Relaxed surfaces of HfTiN2 (Pmmn)

Miller indices refer to the conventional cell with roughly a = 3.1 Å, b = 4.4 Å, c = 6.2 Å. A slab's termination, or an adsorbate's site, needn't be the most stable one. Unless it was free, the lattice is the bulk crystal's, which may come from another functional.

A (010) slab (4 Hf, 8 N and 4 Ti atoms), relaxed in RPBE:
16
Lattice="3.1463 0 0 0 6.2787 0 0 0 21.6703" pbc="T T F"
N 0.787 0.804 7.455
N 0.787 3.886 7.479
Hf 2.36 5.47 7.571
Ti 2.36 2.358 7.697
N 2.36 2.405 9.742
N 2.36 5.46 9.667
Hf 0.787 0.842 9.751
Ti 0.787 3.861 9.772
Ti 2.36 2.417 11.899
N 0.787 3.874 11.929
Hf 2.36 5.437 11.92
N 0.787 0.819 12.003
Ti 0.787 3.92 13.974
Hf 0.787 0.808 14.099
N 2.36 2.393 14.191
N 2.36 5.475 14.216

A (010) slab with H added as an adsorbate (1 H, 8 Hf, 16 N and 8 Ti atoms), relaxed in RPBE with the first 16 atoms held:
33
Lattice="-6.2926 0 0 -3.1463 -6.2787 0 0 0 21.6703" pbc="T T F"
N -8.652 -5.475 6.205
N -5.506 -5.475 6.205
N -5.506 -2.393 6.229
N -2.36 -2.393 6.229
Hf -3.933 -0.808 6.321
Hf -0.787 -0.808 6.321
Ti -7.079 -3.92 6.447
Ti -3.933 -3.92 6.447
N -3.933 -0.819 8.417
N -0.787 -0.819 8.417
Hf -8.652 -5.437 8.501
Hf -5.506 -5.437 8.501
N -7.079 -3.874 8.492
N -3.933 -3.874 8.492
Ti -5.506 -2.417 8.522
Ti -2.36 -2.417 8.522
N -8.652 -5.48 10.734
Ti -7.119 -3.89 10.658
Ti -3.894 -3.89 10.658
N -5.506 -2.422 10.694
N -2.36 -2.387 10.69
Hf -3.955 -0.822 10.673
Hf -0.765 -0.822 10.673
N -5.506 -5.466 10.76
Ti -5.506 -2.38 12.719
Ti -2.36 -2.396 12.72
Hf -5.506 -5.477 12.862
N -7.073 -3.901 12.898
N -3.939 -3.901 12.898
N -3.924 -0.831 12.918
N -0.796 -0.831 12.918
Hf -8.652 -5.49 13.112
H -8.652 -5.474 15.015

A (010) slab with H added as an adsorbate (1 H, 8 Hf, 16 N and 8 Ti atoms), relaxed in RPBE with the first 16 atoms held:
33
Lattice="-6.2926 0 0 -3.1463 -6.2787 0 0 0 21.6703" pbc="T T F"
N -8.652 -5.475 6.205
N -5.506 -5.475 6.205
N -5.506 -2.393 6.229
N -2.36 -2.393 6.229
Hf -3.933 -0.808 6.321
Hf -0.787 -0.808 6.321
Ti -7.079 -3.92 6.447
Ti -3.933 -3.92 6.447
N -3.933 -0.819 8.417
N -0.787 -0.819 8.417
Hf -8.652 -5.437 8.501
Hf -5.506 -5.437 8.501
N -7.079 -3.874 8.492
N -3.933 -3.874 8.492
Ti -5.506 -2.417 8.522
Ti -2.36 -2.417 8.522
Ti -7.079 -3.869 10.62
Hf -3.933 -0.82 10.649
Ti -3.933 -3.908 10.681
N -5.504 -2.401 10.675
N -2.362 -2.401 10.675
Hf -0.787 -0.806 10.682
N -8.649 -5.468 10.797
N -5.509 -5.468 10.797
Ti -5.495 -2.39 12.695
Ti -2.371 -2.39 12.695
N -7.079 -3.826 12.763
N -3.933 -0.926 12.821
Hf -8.604 -5.481 12.987
Hf -5.555 -5.481 12.987
N -3.933 -3.92 12.973
N -0.787 -0.808 12.96
H -7.079 -5.485 14.543
